Relaxed crystal structures

CoWO4·H2O (C2/m), relaxed in r2SCAN+U:
{"group": "C2/m", "cell": {"a": 12.717, "b": 3.813, "c": 9.19, "beta": 115.75}, "sites": [["W", "4i", 0.9851, 0, 0.1711], ["Co", "4i", 0.7283, 0, 0.8516], ["O", "4i", 0.0582, 0, 0.3813], ["O", "4i", 0.8181, 0, 0.1166], ["O", "4i", 0.8972, 0, 0.8951], ["O", "4i", 0.535, 0, 0.8487], ["O", "4i", 0.6559, 0, 0.6059], ["H", "8j", 0.6228, 0.2025, 0.5352]]}

CoWO4·H2O (C2/c), relaxed in r2SCAN+U:
{"group": "C2/c", "cell": {"a": 7.199, "b": 8.631, "c": 7.929, "beta": 118.47}, "sites": [["Co", "4b", 0, 0.5, 0], ["W", "4e", 0, 0.179, 0.25], ["O", "8f", 0.2017, 0.0634, 0.429], ["O", "8f", 0.1201, 0.2947, 0.1419], ["O", "4e", 0, 0.6266, 0.25], ["H", "8f", 0.1233, 0.6957, 0.3055]]}

CoWO4·H2O (P-1), relaxed in r2SCAN+U:
{"group": "P-1", "cell": {"a": 5.925, "b": 5.62, "c": 6.891, "alpha": 95.75, "beta": 101.69, "gamma": 106.02}, "sites": [["Co", "2i", 0.7882, 0.8602, 0.8073], ["W", "2i", 0.3757, 0.2436, 0.7494], ["O", "2i", 0.1375, 0.1228, 0.8749], ["O", "2i", 0.2665, 0.1315, 0.491], ["O", "2i", 0.6333, 0.1457, 0.838], ["O", "2i", 0.4642, 0.5789, 0.7922], ["O", "2i", -0.0361, 0.5854, 0.7771], ["H", "2i", 0.1393, 0.6336, 0.8147], ["H", "2i", -0.0975, 0.4227, 0.8162]]}
